Relaxed structures: P212121 Ag2GeO3(011) on P42/mnm SnO2(100)

1 cell of Ag2GeO3(011) on 4 of SnO2(100), with [100] along [010]; the film is strained by +2.2% and +2.0% in the plane and −2.8% along its normal. The learned potential PET-MAD placed the film on the substrate, for up to three pairs of terminations. DFT then relaxed up to 6 Å on each side of the interface, with the rest of the substrate held and the rest of the film rigid, and the same atoms of each slab alone.

The strained slab of P212121 Ag2GeO3(011) alone (32 Ag, 16 Ge and 48 O atoms), relaxed in r2SCAN+rVV10:
96
Lattice="0 4.7519 0 -12.8193 0 0 0 0 34.56" pbc="T T F"
O -9.999 1.07 6.782
Ag -8.028 1.53 6.817
Ag -2.276 2.194 6.849
O -12.556 2.519 6.779
O -5.995 1.561 6.899
Ag -0.68 4.158 7.638
Ge -11.191 1.927 7.659
O -4.127 3.275 8.06
Ag -8.241 4.091 8.292
Ge -5.476 2.147 8.414
O -2.209 0.621 8.452
O -10.364 3.165 8.694
O -11.93 0.825 8.898
Ge -3.521 4.496 9.204
O -6.703 2.882 9.444
O -4.809 0.909 9.534
Ag -1.2 2.192 9.82
Ge -11.078 4.329 9.839
Ag -8.282 1.521 10.174
O -12.323 3.486 10.738
O -2.954 3.738 10.651
O -9.869 0.268 10.863
Ag -6.384 4.251 11.202
Ag -0.98 0.035 11.636
Ag -4.224 2.391 11.692
Ag -11.61 1.886 12.118
O -8.035 2.702 12.34
O -5.633 1.033 12.665
O -2.288 1.302 12.733
Ag -9.68 3.886 13.061
Ge -6.978 1.868 13.426
O -0.461 3.283 13.71
Ag -4.071 4.439 13.726
O -11.208 0.483 13.88
Ge -1.704 2.076 14.16
O -7.917 0.67 14.353
O -6.247 3.021 14.58
Ge -12.467 4.454 14.802
O -2.991 2.884 15.041
Ag -10.117 2.06 15.219
O -0.889 0.912 15.263
Ge -7.182 4.244 15.486
Ag -4.511 1.524 15.887
O -11.827 3.654 16.199
O -8.516 3.435 16.273
O -6.13 0.288 16.599
Ag -2.543 4.261 16.809
Ag -9.903 0.035 17.254
Ag -0.328 2.391 17.31
Ag -7.714 1.886 17.735
O -4.139 2.702 17.958
O -1.737 1.033 18.283
O -11.211 1.302 18.351
Ag -5.784 3.886 18.679
Ge -3.082 1.868 19.044
O -9.384 3.283 19.328
Ag -0.175 4.439 19.344
O -7.312 0.483 19.497
Ge -10.628 2.076 19.778
O -4.021 0.67 19.971
O -2.351 3.021 20.198
Ge -8.571 4.454 20.42
O -11.914 2.884 20.659
Ag -6.221 2.06 20.837
O -9.813 0.912 20.881
Ge -3.286 4.244 21.104
Ag -0.615 1.524 21.505
O -7.931 3.654 21.817
O -4.62 3.435 21.89
O -2.235 0.288 22.216
Ag -11.467 4.261 22.427
Ag -6.007 0.035 22.872
Ag -9.252 2.391 22.928
Ag -3.856 1.89 23.358
O -0.381 2.626 23.704
O -10.74 1.094 23.818
O -7.262 1.371 23.925
Ag -1.959 3.896 24.396
Ge -11.991 1.926 24.718
Ag -9.048 4.56 24.753
O -3.506 0.528 25.147
O -5.412 3.312 25.052
Ge -6.7 2.141 25.37
O -11.137 3.167 25.664
O -12.698 0.751 25.857
O -8.028 2.995 26.115
Ge -4.741 4.553 26.172
Ag -1.979 1.733 26.331
O -6.091 0.929 26.517
Ag -9.561 1.781 26.935
Ge -11.87 4.274 26.903
O -0.262 3.401 27.743
O -4.242 3.981 27.701
Ag -7.955 4.562 27.708
O -10.504 0.127 27.77
Ag -2.216 3.926 27.786

The interface (32 Ag, 16 Ge, 112 O and 32 Sn atoms), relaxed in r2SCAN+rVV10:
192
Lattice="0 4.7519 0 -12.8193 0 0 0 0 56" pbc="T T F"
O -9.615 1.725 7.363
O -6.411 1.725 7.363
O -3.206 1.725 7.363
O -0.001 1.725 7.363
Sn -11.218 2.321 8.397
Sn -8.013 2.321 8.397
Sn -4.808 2.321 8.397
Sn -1.603 2.321 8.397
O -9.614 3.425 9.256
O -6.41 3.425 9.256
O -3.205 3.425 9.256
O 0 3.425 9.256
O -11.218 0.973 9.914
O -8.013 0.973 9.914
O -4.809 0.973 9.914
O -1.604 0.973 9.914
Sn -9.616 0.005 10.799
Sn -6.411 0.005 10.799
Sn -3.206 0.005 10.799
Sn -0.001 0.005 10.799
O -11.218 3.822 11.707
O -8.013 3.822 11.707
O -4.809 3.822 11.707
O -1.604 3.822 11.707
O -9.614 1.451 12.258
O -6.41 1.451 12.258
O -3.205 1.451 12.258
O 0 1.451 12.258
Sn -11.217 2.376 13.171
Sn -8.012 2.376 13.171
Sn -4.807 2.376 13.171
Sn -1.602 2.376 13.171
O -9.614 3.3 14.094
O -6.41 3.3 14.094
O -3.205 3.3 14.094
O 0 3.3 14.094
O -11.217 0.923 14.623
O -8.012 0.923 14.623
O -4.807 0.923 14.623
O -1.602 0.923 14.623
Sn -9.614 0 15.547
Sn -6.41 0 15.547
Sn -3.205 0 15.547
Sn 0 0 15.547
O -11.217 3.828 16.47
O -8.012 3.828 16.47
O -4.807 3.828 16.47
O -1.602 3.828 16.47
O -9.614 1.452 16.999
O -6.41 1.452 16.999
O -3.205 1.452 16.999
O 0 1.452 16.999
Sn -11.217 2.376 17.923
Sn -8.012 2.376 17.923
Sn -4.807 2.376 17.923
Sn -1.602 2.376 17.923
O -9.614 3.3 18.846
O -6.41 3.3 18.846
O -3.205 3.3 18.846
O 0 3.3 18.846
O -11.217 0.923 19.375
O -8.012 0.923 19.375
O -4.807 0.923 19.375
O -1.602 0.923 19.375
Sn -9.614 0 20.299
Sn -6.41 0 20.299
Sn -3.205 0 20.299
Sn 0 0 20.299
O -11.218 3.81 21.188
O -8.008 3.807 21.189
O -4.816 3.802 21.185
O -1.598 3.804 21.175
O -12.813 1.429 21.771
O -9.603 1.414 21.807
O -6.413 1.428 21.789
O -3.22 1.396 21.807
Sn -1.592 2.379 22.644
Sn -11.218 2.4 22.672
Sn -7.995 2.398 22.692
Sn -4.836 2.393 22.683
O -3.202 3.381 23.42
O -9.602 3.387 23.489
O -0.011 3.385 23.52
O -6.416 3.406 23.559
O -11.235 1.052 24.213
O -1.604 1.066 24.226
O -7.963 1.074 24.29
O -4.837 1.091 24.302
Sn -3.2 4.693 24.919
Sn -9.58 0.002 24.985
Sn -0.022 4.721 25.095
Sn -6.426 4.683 25.229
O -11.148 3.813 25.815
O -4.722 3.763 25.818
O -1.682 3.796 25.854
O -8.094 3.798 25.959
Ag -10.332 2.152 26.742
Ag -4.07 1.894 26.784
O -12.776 0.912 26.917
O -6.325 0.92 27.153
Ag -1.474 2.63 27.718
O -10.029 0.536 28.017
Ag -7.965 2.493 27.98
Ge -11.741 0.226 28.169
O -11.988 3.264 28.506
O -4.833 3.683 28.555
Ge -6.136 0.109 28.73
O -3.055 1.495 28.843
O -7.516 4.127 29.491
O -12.395 0.93 29.684
Ge -4.268 2.438 29.685
O -5.657 1.352 29.928
Ag -1.905 4.694 30.054
Ge -11.838 2.559 30.16
Ag -9.006 0.813 30.291
O -10.296 2.473 30.901
O -3.693 3.19 31.118
O -0.262 3.351 31.099
Ag -7.322 2.78 31.486
Ag -1.787 2.134 31.953
Ag -5.031 4.531 32.008
Ag -12.417 0.283 32.434
O -8.842 4.22 32.656
O -3.095 0.868 33.05
O -6.44 1.137 32.981
Ag -10.487 3.035 33.377
Ge -7.785 0.302 33.742
Ag -4.878 2.482 34.042
O -1.268 3.639 34.026
O -12.015 1.687 34.196
Ge -2.511 0.093 34.477
O -8.724 1.5 34.669
O -7.054 3.901 34.896
Ge -0.455 2.468 35.118
O -3.798 4.037 35.357
Ag -10.924 0.109 35.535
O -1.696 1.257 35.579
Ge -7.989 2.678 35.802
Ag -5.318 0.645 36.203
O -12.634 3.268 36.515
O -9.323 3.487 36.589
O -6.938 1.882 36.915
Ag -3.351 2.66 37.126
Ag -10.71 2.134 37.571
Ag -1.135 4.531 37.626
Ag -8.521 0.283 38.052
O -4.946 4.22 38.274
O -2.544 1.137 38.599
O -12.018 0.868 38.667
Ag -6.591 3.035 38.995
Ge -3.889 0.302 39.36
O -10.191 3.639 39.644
Ag -0.982 2.482 39.66
O -8.119 1.687 39.814
Ge -11.435 0.093 40.094
O -4.828 1.5 40.287
O -3.158 3.901 40.514
Ge -9.378 2.468 40.736
O -12.721 4.037 40.975
Ag -7.028 0.109 41.153
O -10.62 1.257 41.197
Ge -4.093 2.678 41.42
Ag -1.422 0.645 41.821
O -8.738 3.268 42.133
O -5.427 3.487 42.207
O -3.042 1.882 42.533
Ag -12.274 2.66 42.743
Ag -6.814 2.134 43.188
Ag -10.059 4.531 43.244
Ag -4.71 0.246 43.758
O -1.125 4.202 43.871
O -11.499 1.111 44.18
O -8.071 0.823 44.281
Ag -2.772 2.967 44.614
Ge -0.027 0.276 44.914
Ag -9.861 2.459 45.199
O -6.324 3.567 45.419
O -4.287 1.611 45.553
Ge -7.62 0.023 45.756
O -0.95 1.492 45.848
O -12.127 3.847 46.043
Ge -5.581 2.366 46.508
O -8.989 4.047 46.529
Ag -2.993 0.113 46.647
O -6.831 1.145 46.887
Ge -0.267 2.688 46.998
Ag -10.424 0.657 47.328
O -1.63 3.466 47.771
O -11.984 1.933 48.13
O -5.046 2.817 48.089
Ag -5.119 0.236 48.421
Ag -0.497 0.32 48.615

The strained slab of P212121 Ag2GeO3(011) alone (32 Ag, 16 Ge and 48 O atoms), relaxed in r2SCAN+rVV10:
96
Lattice="0 4.7519 0 -12.8193 0 0 0 0 35.84" pbc="T T F"
Ag -11.347 2.683 6.888
Ag -6.71 2.65 7.106
O -6.791 0.477 7.444
O -12.675 4.313 7.387
O -10.207 1.079 7.756
Ag -1.414 3.03 8.206
Ge -11.573 0.305 8.524
O -5.002 3.551 8.648
Ag -8.851 2.495 8.871
Ge -6.26 0.013 9.022
O -2.867 1.672 8.999
O -12.539 1.458 9.477
O -10.894 3.848 9.659
Ge -4.228 2.416 9.777
O -7.565 3.999 9.954
O -5.536 1.221 10.114
Ag -1.991 0.085 10.331
Ge -11.82 2.642 10.605
Ag -9.079 0.592 10.909
O -3.765 3.21 11.25
O -0.352 3.479 11.329
O -10.722 1.823 11.65
Ag -7.154 2.655 11.762
Ag -1.779 2.142 12.278
Ag -5.024 4.538 12.334
Ag -12.41 0.291 12.759
O -8.835 4.227 12.982
O -6.432 1.144 13.307
O -3.087 0.875 13.375
Ag -10.48 3.042 13.703
Ge -7.777 0.309 14.068
Ag -4.87 2.489 14.368
O -1.26 3.646 14.352
O -12.007 1.694 14.521
Ge -2.504 0.101 14.802
O -8.716 1.507 14.995
O -7.047 3.908 15.222
Ge -0.447 2.475 15.444
O -3.79 4.044 15.682
Ag -10.916 0.117 15.861
O -1.689 1.264 15.905
Ge -7.981 2.685 16.128
Ag -5.31 0.653 16.529
O -12.627 3.275 16.841
O -9.316 3.494 16.915
O -6.93 1.889 17.24
Ag -3.343 2.667 17.451
Ag -10.702 2.142 17.896
Ag -1.127 4.538 17.951
Ag -8.514 0.291 18.377
O -4.939 4.227 18.6
O -2.536 1.144 18.925
O -12.01 0.875 18.993
Ag -6.584 3.042 19.321
Ge -3.881 0.309 19.685
Ag -0.974 2.489 19.986
O -10.184 3.646 19.97
O -8.111 1.694 20.139
Ge -11.427 0.101 20.42
O -4.82 1.507 20.613
O -3.151 3.908 20.84
Ge -9.37 2.475 21.062
O -12.714 4.044 21.3
Ag -7.02 0.117 21.479
O -10.612 1.264 21.523
Ge -4.085 2.685 21.746
Ag -1.414 0.653 22.147
O -8.731 3.275 22.459
O -5.42 3.494 22.532
O -3.034 1.889 22.858
Ag -12.266 2.667 23.069
Ag -6.806 2.142 23.514
Ag -10.051 4.538 23.569
Ag -4.702 0.253 24.084
O -1.117 4.21 24.197
O -11.492 1.118 24.506
O -8.064 0.831 24.607
Ag -2.764 2.974 24.939
Ge -0.019 0.283 25.24
Ag -9.853 2.466 25.524
O -6.316 3.575 25.745
O -4.279 1.618 25.879
Ge -7.612 0.03 26.082
O -0.942 1.499 26.174
O -12.119 3.854 26.368
Ge -5.574 2.373 26.834
O -8.981 4.054 26.854
Ag -2.986 0.121 26.972
O -6.823 1.152 27.213
Ge -0.259 2.696 27.324
Ag -10.416 0.664 27.653
O -1.622 3.474 28.096
O -5.038 2.824 28.414
O -11.976 1.94 28.456
Ag -5.111 0.243 28.747
Ag -0.489 0.327 28.941

The interface (32 Ag, 16 Ge, 112 O and 32 Sn atoms), relaxed in r2SCAN+rVV10:
192
Lattice="0 4.7519 0 -12.8193 0 0 0 0 56" pbc="T T F"
O -9.615 1.725 6.597
O -6.411 1.725 6.597
O -3.206 1.725 6.597
O -0.001 1.725 6.597
Sn -11.218 2.321 7.631
Sn -8.013 2.321 7.631
Sn -4.808 2.321 7.631
Sn -1.603 2.321 7.631
O -9.614 3.425 8.49
O -6.41 3.425 8.49
O -3.205 3.425 8.49
O 0 3.425 8.49
O -11.218 0.973 9.148
O -8.013 0.973 9.148
O -4.809 0.973 9.148
O -1.604 0.973 9.148
Sn -9.616 0.005 10.033
Sn -6.411 0.005 10.033
Sn -3.206 0.005 10.033
Sn -0.001 0.005 10.033
O -11.218 3.822 10.941
O -8.013 3.822 10.941
O -4.809 3.822 10.941
O -1.604 3.822 10.941
O -9.614 1.451 11.492
O -6.41 1.451 11.492
O -3.205 1.451 11.492
O 0 1.451 11.492
Sn -11.217 2.376 12.405
Sn -8.012 2.376 12.405
Sn -4.807 2.376 12.405
Sn -1.602 2.376 12.405
O -9.614 3.3 13.328
O -6.41 3.3 13.328
O -3.205 3.3 13.328
O 0 3.3 13.328
O -11.217 0.923 13.857
O -8.012 0.923 13.857
O -4.807 0.923 13.857
O -1.602 0.923 13.857
Sn -9.614 0 14.781
Sn -6.41 0 14.781
Sn -3.205 0 14.781
Sn 0 0 14.781
O -11.217 3.828 15.704
O -8.012 3.828 15.704
O -4.807 3.828 15.704
O -1.602 3.828 15.704
O -9.614 1.452 16.233
O -6.41 1.452 16.233
O -3.205 1.452 16.233
O 0 1.452 16.233
Sn -11.217 2.376 17.157
Sn -8.012 2.376 17.157
Sn -4.807 2.376 17.157
Sn -1.602 2.376 17.157
O -9.614 3.3 18.08
O -6.41 3.3 18.08
O -3.205 3.3 18.08
O 0 3.3 18.08
O -11.217 0.923 18.609
O -8.012 0.923 18.609
O -4.807 0.923 18.609
O -1.602 0.923 18.609
Sn -9.614 0 19.533
Sn -6.41 0 19.533
Sn -3.205 0 19.533
Sn 0 0 19.533
O -1.602 3.823 20.445
O -11.218 3.825 20.454
O -8.01 3.823 20.454
O -4.807 3.822 20.451
O -12.813 1.436 21.009
O -9.61 1.439 21.011
O -6.412 1.434 21.021
O -3.208 1.416 21.038
Sn -11.209 2.382 21.915
Sn -8.015 2.382 21.922
Sn -4.819 2.388 21.912
Sn -1.59 2.381 21.892
O -9.613 3.356 22.81
O -6.414 3.364 22.815
O -3.193 3.352 22.776
O -0.001 3.354 22.803
O -11.206 1.056 23.47
O -8.022 1.06 23.495
O -4.83 1.083 23.502
O -1.566 1.069 23.475
Sn -3.187 4.749 24.216
Sn -12.782 4.692 24.317
Sn -9.617 4.685 24.341
Sn -6.443 4.699 24.344
O -4.76 4.004 25.234
O -1.619 4.029 25.308
O -8.021 4.045 25.379
O -11.215 4.061 25.363
Ag -4.362 2.941 27.017
Ag -2.195 0.218 27.255
O -6.12 4.652 27.73
O -0.58 1.436 28.259
O -3.701 1.466 28.366
Ag -7.785 3.522 28.421
Ge -5.146 0.637 28.938
O -11.43 4.151 29.07
O -9.239 2.263 29.304
Ag -1.993 2.944 29.306
Ge -12.603 0.621 29.546
O -6.105 1.815 29.868
O -4.405 4.191 30.047
Ge -10.569 3.018 30.124
Ag -8.36 0.585 30.581
O -11.761 1.773 30.635
O -1.026 4.606 30.58
Ge -5.38 3.021 30.967
Ag -2.66 1.085 31.301
O -10.015 3.794 31.598
O -6.713 3.889 31.7
O -4.316 2.208 32.066
Ag -0.666 3.095 32.165
Ag -8.157 2.575 32.64
Ag -11.402 0.22 32.696
Ag -5.969 0.725 33.121
O -2.394 4.661 33.344
O -9.466 1.309 33.737
O -12.811 1.577 33.669
Ag -4.039 3.476 34.065
Ge -1.336 0.743 34.429
Ag -11.249 2.923 34.73
O -7.639 4.08 34.714
O -5.566 2.128 34.883
Ge -8.882 0.535 35.164
O -2.275 1.941 35.357
O -0.606 4.342 35.584
Ge -6.826 2.909 35.806
O -10.169 4.478 36.045
Ag -4.475 0.55 36.223
O -8.067 1.698 36.267
Ge -1.541 3.119 36.49
Ag -11.688 1.087 36.891
O -6.186 3.709 37.203
O -2.875 3.928 37.276
O -0.489 2.323 37.602
Ag -9.721 3.101 37.813
Ag -7.506 0.22 38.314
Ag -4.261 2.575 38.258
Ag -2.073 0.725 38.739
O -11.317 4.661 38.962
O -8.915 1.577 39.287
O -5.569 1.309 39.355
Ag -0.143 3.476 39.683
Ge -10.26 0.743 40.047
Ag -7.353 2.923 40.348
O -3.743 4.08 40.332
O -1.67 2.128 40.501
Ge -4.986 0.535 40.782
O -11.199 1.941 40.975
O -9.529 4.342 41.202
Ge -2.93 2.909 41.424
O -6.273 4.478 41.663
Ag -0.579 0.55 41.841
O -4.171 1.698 41.885
Ge -10.464 3.119 42.108
Ag -7.793 1.087 42.509
O -2.29 3.709 42.821
O -11.798 3.928 42.894
O -9.412 2.323 43.22
Ag -5.825 3.101 43.431
Ag -3.61 0.22 43.931
Ag -0.365 2.575 43.876
Ag -11.1 0.659 44.416
O -7.486 4.666 44.597
O -5.051 1.568 44.884
O -1.656 1.323 45.014
Ag -9.103 3.394 45.276
Ge -6.395 0.747 45.637
Ag -3.332 2.925 45.903
O -10.68 2.082 46.087
O -12.746 4.032 46.056
Ge -1.146 0.529 46.486
O -7.305 1.947 46.611
O -5.66 4.331 46.779
Ge -11.934 2.834 47.109
Ag -9.796 0.353 47.316
O -2.514 4.548 47.258
O -0.311 1.641 47.585
Ge -6.559 3.138 47.719
Ag -3.916 1.147 48.069
O -11.111 3.575 48.439
O -7.901 3.905 48.576
O -5.479 2.393 48.879
Ag -9.422 2.339 49.138
Ag -6.863 0.821 49.331

The strained slab of P212121 Ag2GeO3(011) alone (32 Ag, 16 Ge and 48 O atoms), relaxed in r2SCAN+rVV10:
96
Lattice="0 4.7519 0 -12.8193 0 0 0 0 35.84" pbc="T T F"
Ag -4.83 3.214 6.844
Ag -2.305 4.719 7.093
O -6.265 0.002 7.338
O -3.845 1.509 7.635
O -0.615 1.218 7.764
Ag -7.833 3.51 8.158
Ge -5.189 0.755 8.492
O -11.447 4.023 8.636
Ag -1.925 2.718 8.908
O -9.257 2.161 8.952
Ge -12.636 0.474 9.11
O -6.094 1.944 9.425
O -4.439 4.303 9.578
Ge -10.614 2.91 9.738
O -1.089 4.473 10.11
O -11.835 1.666 10.175
Ag -8.428 0.55 10.312
Ge -5.357 3.117 10.563
Ag -2.665 1.018 10.941
O -10.087 3.7 11.203
O -6.705 3.941 11.304
O -4.271 2.291 11.614
Ag -0.664 3.073 11.802
Ag -11.37 0.224 12.336
Ag -8.125 2.579 12.281
Ag -5.937 0.729 12.762
O -2.362 4.665 12.984
O -12.779 1.581 13.309
O -9.434 1.313 13.377
Ag -4.007 3.48 13.705
Ge -1.304 0.747 14.07
Ag -11.217 2.927 14.37
O -7.607 4.084 14.354
O -5.534 2.132 14.524
Ge -8.85 0.539 14.805
O -2.243 1.945 14.997
O -0.574 4.346 15.224
Ge -6.794 2.913 15.446
O -10.137 4.482 15.685
Ag -4.443 0.554 15.863
O -8.035 1.702 15.907
Ge -1.509 3.123 16.13
Ag -11.656 1.091 16.531
O -6.154 3.713 16.843
O -2.843 3.932 16.917
O -0.457 2.327 17.243
Ag -9.689 3.105 17.453
Ag -4.229 2.579 17.898
Ag -7.474 0.224 17.954
Ag -2.041 0.729 18.38
O -11.285 4.665 18.602
O -8.883 1.581 18.927
O -5.537 1.313 18.995
Ag -0.111 3.48 19.323
Ge -10.228 0.747 19.688
Ag -7.321 2.927 19.988
O -3.711 4.084 19.972
O -1.638 2.132 20.142
Ge -4.954 0.539 20.422
O -11.167 1.945 20.615
O -9.497 4.346 20.842
Ge -2.898 2.913 21.064
O -6.241 4.482 21.303
Ag -0.547 0.554 21.481
O -4.139 1.702 21.525
Ge -10.432 3.123 21.748
Ag -7.761 1.091 22.149
O -2.258 3.713 22.461
O -11.766 3.932 22.535
O -9.38 2.327 22.861
Ag -5.793 3.105 23.071
Ag -0.333 2.579 23.516
Ag -3.578 0.224 23.572
Ag -11.068 0.663 24.056
O -7.455 4.67 24.237
O -5.019 1.572 24.524
O -1.624 1.327 24.654
Ag -9.071 3.398 24.916
Ge -6.363 0.751 25.277
Ag -3.3 2.929 25.543
O -10.648 2.086 25.727
O -12.714 4.036 25.696
Ge -1.114 0.533 26.126
O -7.273 1.951 26.251
O -5.628 4.335 26.419
Ge -11.902 2.838 26.749
O -2.482 4.552 26.898
Ag -9.764 0.357 26.956
O -0.279 1.645 27.226
Ge -6.527 3.142 27.359
Ag -3.884 1.151 27.709
O -11.079 3.579 28.079
O -7.869 3.909 28.216
O -5.447 2.397 28.519
Ag -9.39 2.343 28.778
Ag -6.831 0.825 28.971
